Relaxed structures from a DFT study of these cases:
- pseudomorphic V on bare TiC(100)
- V (Im-3m)

They can include metastable forms and reference structures, such as a clean host or a free molecule. Learned potentials proposed many of the starting structures, and made any amorphous part.

Whole layers (C4Ti4V, net moment 2.6 μB), relaxed in r2SCAN+rVV10 with the first 4 atoms held:
9
Lattice="2.5421 -1.6947 0 1.6947 2.5421 0 0 0 28.5" pbc="T T F"
Ti 0 0 2
C 2.118 0.424 2
C 0 0 4.16
Ti 2.118 0.424 4.16
Ti 0 0 6.299
C 2.118 0.424 6.319
Ti 2.118 0.424 8.394
C 0 0 8.518
V 0 0 10.529

Whole layers (C4Ti4V, net moment 3.9 μB), relaxed in r2SCAN+rVV10 with the first 4 atoms held:
9
Lattice="2.5421 -1.6947 0 1.6947 2.5421 0 0 0 28.5" pbc="T T F"
Ti 0 0 2
C 2.118 0.424 2
C 0 0 4.16
Ti 2.118 0.424 4.16
Ti 0 0 6.279
C 2.118 0.424 6.317
Ti 2.118 0.424 8.376
C 0 0 8.627
V 2.118 0.424 10.92

Whole layers (C4Ti4V, net moment 2.8 μB), relaxed in r2SCAN+rVV10 with the first 4 atoms held:
9
Lattice="2.5421 -1.6947 0 1.6947 2.5421 0 0 0 28.5" pbc="T T F"
Ti 0 0 2
C 2.118 0.424 2
C 0 0 4.16
Ti 2.118 0.424 4.16
Ti 0 0 6.281
C 2.119 0.424 6.32
Ti 2.117 0.425 8.368
C 0.003 -0.002 8.737
V 1.298 -0.865 10.431

Whole layers (C4Ti4V, net moment 1.4 μB), relaxed in PBEsol with the first 4 atoms held:
9
Lattice="2.5421 -1.6947 0 1.6947 2.5421 0 0 0 28.5" pbc="T T F"
Ti 0 0 2
C 2.118 0.424 2
C 0 0 4.16
Ti 2.118 0.424 4.16
Ti 0 0 6.276
C 2.118 0.424 6.298
Ti 2.118 0.424 8.351
C 0 0 8.487
V 0 0 10.372

Whole layers (C4Ti4V, net moment 1.5 μB), relaxed in rev-vdW-DF2 with the first 4 atoms held:
9
Lattice="2.5421 -1.6947 0 1.6947 2.5421 0 0 0 28.5" pbc="T T F"
Ti 0 0 2
C 2.118 0.424 2
C 0 0 4.16
Ti 2.118 0.424 4.16
Ti 0 0 6.294
C 2.118 0.424 6.318
Ti 2.118 0.424 8.385
C 0 0 8.528
V 0 0 10.433

Whole layers (C4Ti4V, net moment 2.1 μB), relaxed in RPBE with the first 4 atoms held:
9
Lattice="2.5421 -1.6947 0 1.6947 2.5421 0 0 0 28.5" pbc="T T F"
Ti 0 0 2
C 2.118 0.424 2
C 0 0 4.16
Ti 2.118 0.424 4.16
Ti 0 0 6.322
C 2.118 0.424 6.35
Ti 2.118 0.424 8.442
C 0 0 8.599
V 0 0 10.544

Whole layers (C4Ti4V2, net moment 0.1 μB), relaxed in r2SCAN+rVV10 with the first 4 atoms held:
10
Lattice="2.5421 -1.6947 0 1.6947 2.5421 0 0 0 28.5" pbc="T T F"
Ti 0 0 2
C 2.118 0.424 2
C 0 0 4.16
Ti 2.118 0.424 4.16
Ti 0 0 6.286
C 2.118 0.424 6.327
Ti 2.118 0.424 8.387
C 0 0 8.532
V 2.118 0.424 11.598
V 0 0 13.233

Whole layers (C4Ti4V2), relaxed in PBEsol with the first 4 atoms held:
10
Lattice="2.5421 -1.6947 0 1.6947 2.5421 0 0 0 28.5" pbc="T T F"
Ti 0 0 2
C 2.118 0.424 2
C 0 0 4.16
Ti 2.118 0.424 4.16
Ti 0 0 6.283
C 2.118 0.424 6.302
Ti 2.118 0.424 8.385
C 0 0 8.457
V 0 0 10.416
V 2.118 0.424 11.545

Whole layers (C4Ti4V2), relaxed in rev-vdW-DF2 with the first 4 atoms held:
10
Lattice="2.5421 -1.6947 0 1.6947 2.5421 0 0 0 28.5" pbc="T T F"
Ti 0 0 2
C 2.118 0.424 2
C 0 0 4.16
Ti 2.118 0.424 4.16
Ti 0 0 6.3
C 2.118 0.424 6.32
Ti 2.118 0.424 8.417
C 0 0 8.496
V 0 0 10.471
V 2.118 0.424 11.621

Whole layers (C4Ti4V2), relaxed in RPBE with the first 4 atoms held:
10
Lattice="2.5421 -1.6947 0 1.6947 2.5421 0 0 0 28.5" pbc="T T F"
Ti 0 0 2
C 2.118 0.424 2
C 0 0 4.16
Ti 2.118 0.424 4.16
Ti 0 0 6.328
C 2.118 0.424 6.354
Ti 2.118 0.424 8.468
C 0 0 8.57
V 0 0 10.568
V 2.118 0.424 11.786

Whole layers (C4Ti4V2, net moment 2 μB), relaxed in r2SCAN+rVV10 with the first 4 atoms held:
10
Lattice="2.5421 -1.6947 0 1.6947 2.5421 0 0 0 28.5" pbc="T T F"
Ti 0 0 2
C 2.118 0.424 2
C 0 0 4.16
Ti 2.118 0.424 4.16
Ti 0 0 6.293
C 2.118 0.424 6.325
Ti 2.118 0.424 8.403
C 0 0 8.519
V 0 0 10.485
V 2.118 0.424 11.784

Whole layers (C4Ti4V3, net moment 0.7 μB), relaxed in r2SCAN+rVV10 with the first 4 atoms held:
11
Lattice="2.5421 -1.6947 0 1.6947 2.5421 0 0 0 28.5" pbc="T T F"
Ti 0 0 2
C 2.118 0.424 2
C 0 0 4.16
Ti 2.118 0.424 4.16
Ti 0 0 6.294
C 2.118 0.424 6.325
Ti 2.118 0.424 8.405
C 2.542 -1.695 8.515
V 2.542 -1.694 10.49
V 2.12 0.422 11.829
V 1.704 2.532 13.181

Whole layers (C4Ti4V3), relaxed in PBEsol with the first 4 atoms held:
11
Lattice="2.5421 -1.6947 0 1.6947 2.5421 0 0 0 28.5" pbc="T T F"
Ti 0 0 2
C 2.118 0.424 2
C 0 0 4.16
Ti 2.118 0.424 4.16
Ti 0 0 6.279
C 2.118 0.424 6.298
Ti 2.118 0.424 8.371
C 0 0 8.471
V 0 0 10.436
V 2.118 0.424 11.78
V 0 0 13.038

Whole layers (C4Ti4V3), relaxed in rev-vdW-DF2 with the first 4 atoms held:
11
Lattice="2.5421 -1.6947 0 1.6947 2.5421 0 0 0 28.5" pbc="T T F"
Ti 0 0 2
C 2.118 0.424 2
C 0 0 4.16
Ti 2.118 0.424 4.16
Ti 0 0 6.297
C 2.118 0.424 6.318
Ti 2.118 0.424 8.405
C 0 0 8.511
V 0 0 10.493
V 2.118 0.424 11.845
V 0 0 13.124

Whole layers (C4Ti4V3), relaxed in RPBE with the first 4 atoms held:
11
Lattice="2.5421 -1.6947 0 1.6947 2.5421 0 0 0 28.5" pbc="T T F"
Ti 0 0 2
C 2.118 0.424 2
C 0 0 4.16
Ti 2.118 0.424 4.16
Ti 0 0 6.325
C 2.118 0.424 6.351
Ti 2.118 0.424 8.459
C 0 0 8.582
V 0 0 10.584
V 2.118 0.424 11.983
V 0 0 13.297
